Relaxed surfaces of RuReOsB6 (P-3m1)

Miller indices refer to the conventional cell with roughly a = 2.9 Å, c = 22.0 Å. A slab's termination, or an adsorbate's site, needn't be the most stable one. Unless it was free, the lattice is the bulk crystal's, which may come from another functional.

A (10-10) slab (60 B, 10 Os, 10 Re and 10 Ru atoms), relaxed in r2SCAN:
90
Lattice="2.9138 0 0 0 21.9801 0 0 0 25.4547" pbc="T T F"
B 1.457 11.385 7.344
Ru 1.457 1.779 7.423
B 1.457 3.984 7.408
B 1.457 6.985 7.367
Os 1.457 9.2 7.419
B 1.457 14.296 7.354
Re 1.457 16.495 7.383
B 1.457 18.697 7.411
B 1.457 21.587 7.435
B 0 0.353 8.021
B 0 3.281 7.967
B 0 7.683 7.955
B 0 10.645 7.992
B 0 15.013 8.003
B 0 17.979 8.021
Re 0 5.487 8.103
Os 0 12.818 8.13
Ru 0 20.162 8.162
Ru 0 1.788 9.81
B 0 3.986 9.753
B 0 6.973 9.751
Os 0 9.187 9.805
B 0 11.382 9.783
B 0 14.303 9.792
Re 0 16.501 9.79
B 0 18.694 9.801
B 0 21.593 9.801
B 1.457 0.382 10.627
B 1.457 3.272 10.6
Re 1.457 5.482 10.587
B 1.457 7.689 10.601
B 1.457 10.607 10.621
Os 1.457 12.814 10.646
B 1.457 15.034 10.635
B 1.457 17.967 10.642
Ru 1.457 20.171 10.653
Ru 1.457 1.8 12.294
B 1.457 4.008 12.279
B 1.457 6.949 12.28
Os 1.457 9.176 12.296
B 1.457 11.382 12.307
B 1.457 14.303 12.321
Re 1.457 16.5 12.335
B 1.457 18.699 12.326
B 1.457 21.592 12.312
B 0 0.388 13.143
B 0 3.281 13.129
Re 0 5.48 13.12
B 0 7.677 13.134
B 0 10.598 13.147
Os 0 12.804 13.158
B 0 15.031 13.175
B 0 17.972 13.176
Ru 0 20.181 13.16
Ru 0 1.809 14.802
B 0 4.013 14.813
B 0 6.946 14.82
Os 0 9.167 14.809
B 0 11.373 14.834
B 0 21.599 14.827
B 0 14.291 14.854
Re 0 16.498 14.868
B 0 18.708 14.854
Os 1.457 12.793 15.649
Ru 1.457 20.192 15.645
B 1.457 0.387 15.654
B 1.457 3.286 15.654
Re 1.457 5.479 15.665
B 1.457 7.678 15.662
B 1.457 10.598 15.672
B 1.457 15.007 15.703
B 1.457 17.994 15.701
Ru 1.457 1.818 17.293
Os 1.457 9.162 17.325
B 1.457 4.001 17.434
Re 1.457 16.493 17.352
B 1.457 21.627 17.433
B 1.457 6.967 17.452
B 1.457 11.336 17.463
B 1.457 14.297 17.499
B 1.457 18.7 17.487
B 0 0.393 18.019
B 0 3.283 18.044
Os 0 12.78 18.036
B 0 17.996 18.047
Ru 0 20.201 18.032
Re 0 5.485 18.072
B 0 7.684 18.1
B 0 10.595 18.111
B 0 14.995 18.088
